Relaxed crystal structures

CeBi3O4Br4 (Pmm2), relaxed in r2SCAN+rVV10:
{"group": "Pmm2", "cell": {"a": 3.953, "b": 7.909, "c": 8.056}, "sites": [["Ce", "1a", 0, 0, 0], ["Bi", "1b", 0, 0.5, 0.0161], ["Bi", "2h", 0.5, 0.249, 0.3152], ["O", "1c", 0.5, 0, 0.1652], ["O", "1d", 0.5, 0.5, 0.1618], ["O", "2g", 0, 0.2577, 0.1638], ["Br", "1a", 0, 0, 0.5086], ["Br", "1b", 0, 0.5, 0.5096], ["Br", "2h", 0.5, 0.2422, 0.8182]]}

BaBiO2Br (P4/mmm), relaxed in r2SCAN+rVV10:
{"group": "P4/mmm", "cell": {"a": 4.044, "c": 13.488}, "sites": [["Ba", "2h", 0.5, 0.5, 0.1609], ["Bi", "2g", 0, 0, 0.3478], ["O", "4i", 0, 0.5, 0.2718], ["Br", "1a", 0, 0, 0], ["Br", "1d", 0.5, 0.5, 0.5]]}

SrBiO2Br (P4/mmm), relaxed in r2SCAN+rVV10:
{"group": "P4/mmm", "cell": {"a": 3.992, "c": 12.939}, "sites": [["Sr", "2h", 0.5, 0.5, 0.16], ["Bi", "2g", 0, 0, 0.3405], ["O", "4i", 0, 0.5, 0.2596], ["Br", "1a", 0, 0, 0], ["Br", "1d", 0.5, 0.5, 0.5]]}

SrBiO2Br (Cmmm), relaxed in r2SCAN+rVV10:
{"group": "Cmmm", "cell": {"a": 5.643, "b": 12.975, "c": 5.747}, "sites": [["Sr", "4i", 0, 0.1511, 0], ["Bi", "4j", 0, 0.3302, 0.5], ["O", "8m", 0.25, 0.25, 0.2669], ["Br", "2b", 0.5, 0, 0], ["Br", "2d", 0, 0, 0.5]]}

BaBiO2Br (Cmmm), relaxed in r2SCAN+rVV10:
{"group": "Cmmm", "cell": {"a": 5.726, "b": 13.599, "c": 5.93}, "sites": [["Ba", "4i", 0, 0.1433, 0], ["Bi", "4j", 0, 0.325, 0.5], ["O", "8m", 0.25, 0.25, 0.2746], ["Br", "2b", 0.5, 0, 0], ["Br", "2d", 0, 0, 0.5]]}

BaBiO2Br (I41/amd), relaxed in r2SCAN+rVV10:
{"group": "I4_1/amd", "origin": 2, "cell": {"a": 5.821, "c": 27.209}, "sites": [["Ba", "8e", 0, 0.25, 0.9464], ["Bi", "8e", 0, 0.25, 0.4627], ["Br", "8e", 0, 0.25, 0.1225], ["O", "16f", 0.2728, 0, 0]]}

TlBi3O4Br2 (P4/mmm), relaxed in r2SCAN+rVV10:
{"group": "P4/mmm", "cell": {"a": 3.933, "c": 13.182}, "sites": [["Bi", "1a", 0, 0, 0], ["Bi", "2h", 0.5, 0.5, 0.1936], ["O", "4i", 0, 0.5, 0.1122], ["Br", "2g", 0, 0, 0.3507], ["Tl", "1d", 0.5, 0.5, 0.5]]}

CaBiO2Br (Cmcm), relaxed in r2SCAN+rVV10:
{"group": "Cmcm", "cell": {"a": 5.623, "b": 12.37, "c": 5.563}, "sites": [["Ca", "4c", 0, 0.4087, 0.25], ["Bi", "4c", 0, 0.085, 0.25], ["Br", "4c", 0, 0.745, 0.25], ["O", "8e", 0.2398, 0, 0]]}
